Relaxed crystal structures

RbLiSe (P4/nmm), relaxed in HSEsol:
{"group": "P4/nmm", "origin": 2, "cell": {"a": 4.553, "c": 7.417}, "sites": [["Li", "2a", 0.75, 0.25, 0], ["Se", "2c", 0.25, 0.25, 0.1811], ["Rb", "2c", 0.25, 0.25, 0.6617]]}

RbAlSe2 (C2/c), relaxed in HSEsol:
{"group": "C2/c", "cell": {"a": 10.903, "b": 10.904, "c": 15.933, "beta": 99.87}, "sites": [["Rb", "8f", 0.4635, 0.1872, 0.1063], ["Rb", "8f", 0.2146, 0.062, 0.6077], ["Al", "8f", 0.3974, 0.1893, 0.8332], ["Al", "8f", 0.144, 0.0642, 0.3335], ["Se", "4e", 0, 0.9314, 0.25], ["Se", "4e", 0, 0.4435, 0.25], ["Se", "8f", 0.2069, 0.4372, 0.0772], ["Se", "8f", 0.2562, 0.1876, 0.2504], ["Se", "8f", 0.4562, 0.3126, 0.5736]]}

Rb3SbSe3 (P213), relaxed in HSEsol:
{"group": "P2_13", "cell": {"a": 10.113}, "sites": [["Sb", "4a", 0.278, 0.278, 0.278], ["Rb", "4a", 0.0625, 0.0625, 0.0625], ["Rb", "4a", 0.5673, 0.5673, 0.5673], ["Rb", "4a", 0.8266, 0.8266, 0.8266], ["Se", "12b", 0.0378, 0.2545, 0.3503]]}

RbLiMgSe2 (I-4m2), relaxed in HSEsol:
{"group": "I-4m2", "cell": {"a": 4.261, "c": 14.054}, "sites": [["Rb", "2a", 0, 0, 0], ["Li", "2c", 0, 0.5, 0.25], ["Mg", "2d", 0, 0.5, 0.75], ["Se", "4e", 0, 0, 0.3518]]}

Rb2Li3AlSe4 (C222), relaxed in HSEsol:
{"group": "C222", "cell": {"a": 5.93, "b": 13.824, "c": 5.923}, "sites": [["Al", "2a", 0, 0, 0], ["Li", "2b", 0, 0.5, 0], ["Li", "2c", 0.5, 0, 0.5], ["Li", "2d", 0, 0, 0.5], ["Rb", "4k", 0.25, 0.25, 0.7507], ["Se", "8l", 0.2341, 0.0997, 0.2343]]}

RbLiAl2Se4 (P31), relaxed in HSEsol:
{"group": "P3_1", "cell": {"a": 6.618, "c": 16.411}, "sites": [["Rb", "3a", 0.006, 0.5448, 0.1667], ["Al", "3a", 0.281, 0.2694, -0.0017], ["Al", "3a", 0.5738, 0.917, 0.0784], ["Li", "3a", 0.9176, 0.5553, 0.9208], ["Se", "3a", 0.5127, 0.5342, 0.1031], ["Se", "3a", 0.5003, 0.4712, 0.8804], ["Se", "3a", 0.2426, 0.894, 0.0099], ["Se", "3a", 0.89, 0.1962, 0.9963]]}

RbLiAl2Se4 (Cc), relaxed in HSEsol:
{"group": "Cc", "cell": {"a": 6.569, "b": 11.7, "c": 11.12, "beta": 90.79}, "sites": [["Rb", "4a", 0.545, 0.0088, 0.25], ["Al", "4a", 0.1018, 0.1437, -0.0127], ["Al", "4a", 0.6092, 0.2947, 0.1144], ["Li", "4a", 0.6209, 0.2871, 0.8434], ["Se", "4a", 0.255, 0.2586, 0.1404], ["Se", "4a", 0.2493, 0.2244, 0.8115], ["Se", "4a", 0.7423, 0.1379, 0.0005], ["Se", "4a", 0.7177, 0.449, 0.9911]]}

RbMg2AlSe4 (Ama2), relaxed in HSEsol:
{"group": "Ama2", "cell": {"a": 11.511, "b": 11.85, "c": 6.679}, "sites": [["Rb", "4a", 0, 0, 0.545], ["Al", "4b", 0.25, 0.1409, 0.1049], ["Mg", "8c", 0.1141, 0.2908, 0.6197], ["Se", "8c", 0.0898, 0.2399, 0.2474], ["Se", "4b", 0.25, 0.1323, 0.7509], ["Se", "4b", 0.25, 0.4513, 0.7295]]}

RbLiAl2Se4 (Cc), relaxed in PBE0:
{"group": "Cc", "cell": {"a": 6.65, "b": 11.843, "c": 11.2, "beta": 90.7}, "sites": [["Rb", "4a", 0.545, 0.0087, 0.25], ["Al", "4a", 0.1001, 0.1435, -0.0128], ["Al", "4a", 0.6066, 0.2952, 0.1144], ["Li", "4a", 0.6174, 0.2866, 0.8429], ["Se", "4a", 0.2552, 0.2566, 0.1397], ["Se", "4a", 0.2461, 0.223, 0.8111], ["Se", "4a", 0.7429, 0.1406, 0.0009], ["Se", "4a", 0.7101, 0.449, 0.9906]]}

RbYSe2 (R-3m), relaxed in HSEsol:
{"group": "R-3m", "cell": {"a": 4.178, "c": 23.56}, "sites": [["Rb", "3a", 0, 0, 0], ["Y", "3b", 0, 0, 0.5], ["Se", "6c", 0, 0, 0.2323]]}

Rb2Al2Se3S (C2/c), relaxed in HSEsol:
{"group": "C2/c", "cell": {"a": 10.764, "b": 10.765, "c": 15.78, "beta": 99.89}, "sites": [["Rb", "8f", 0.4603, 0.1857, 0.103], ["Rb", "8f", 0.2149, 0.0601, 0.6047], ["Al", "8f", 0.3936, 0.186, 0.8334], ["Al", "8f", 0.1475, 0.0602, 0.3342], ["Se", "4e", 0, 0.9279, 0.25], ["Se", "4e", 0, 0.4465, 0.25], ["S", "8f", 0.2083, 0.4365, 0.0825], ["Se", "8f", 0.2597, 0.1879, 0.2514], ["Se", "8f", 0.457, 0.3129, 0.5737]]}

Rb2Al2Se3S (C2), relaxed in HSEsol:
{"group": "C2", "cell": {"a": 10.857, "b": 10.646, "c": 8.331, "beta": 108.82}, "sites": [["Rb", "4c", 0.3108, 0.25, 0.2683], ["Rb", "4c", 0.581, -0.0057, 0.2767], ["Al", "4c", 0.1663, 0.8819, 0.1528], ["Al", "4c", 0.9223, 0.1229, 0.1769], ["Se", "2a", 0, 0.2559, 0], ["Se", "2a", 0, 0.7406, 0], ["S", "4c", 0.2424, 0.0021, -0.0175], ["Se", "4c", 0.0995, -0.0005, 0.3517], ["Se", "4c", 0.3381, 0.7641, 0.3406]]}

RbLiAl2Se4 (P21/m), relaxed in HSEsol:
{"group": "P2_1/m", "cell": {"a": 7.815, "b": 7.56, "c": 14.236, "beta": 97.92}, "sites": [["Rb", "2e", 0.8446, 0.75, 0.3843], ["Rb", "2e", 0.3461, 0.75, 0.3812], ["Li", "4f", 0.2755, 0.4903, 0.1068], ["Al", "4f", 0.7813, 0.4965, 0.1264], ["Al", "2e", 0.0739, 0.25, 0.3138], ["Al", "2e", 0.5819, 0.25, 0.3133], ["Se", "2e", 0.7577, 0.25, 0.0223], ["Se", "2e", 0.7546, 0.75, 0.0264], ["Se", "4f", 0.0553, 0.5119, 0.2226], ["Se", "4f", 0.5547, 0.5115, 0.2219], ["Se", "2e", 0.8533, 0.25, 0.4168], ["Se", "2e", 0.3529, 0.25, 0.4115]]}

RbLiAl2Se4 (Ima2), relaxed in HSEsol:
{"group": "Ima2", "cell": {"a": 14.279, "b": 5.965, "c": 11.678}, "sites": [["Rb", "4b", 0.25, 0.7227, 0.122], ["Li", "4a", 0, 0, 0.0027], ["Al", "4a", 0, 0, 0.2673], ["Al", "4a", 0, 0, 0.7452], ["Se", "8c", 0.0929, 0.2351, 0.1452], ["Se", "8c", 0.0964, 0.7648, 0.862]]}

RbLiAl2Se4 (Pma2), relaxed in HSEsol:
{"group": "Pma2", "cell": {"a": 14.926, "b": 5.501, "c": 5.513}, "sites": [["Rb", "2c", 0.25, 0.2422, 0.75], ["Li", "2a", 0, 0, -0.0062], ["Al", "2a", 0, 0, 0.4907], ["Al", "2b", 0, 0.5, -0.0006], ["Se", "4d", 0.0963, 0.2516, 0.2456], ["Se", "4d", 0.0942, 0.7467, 0.7407]]}
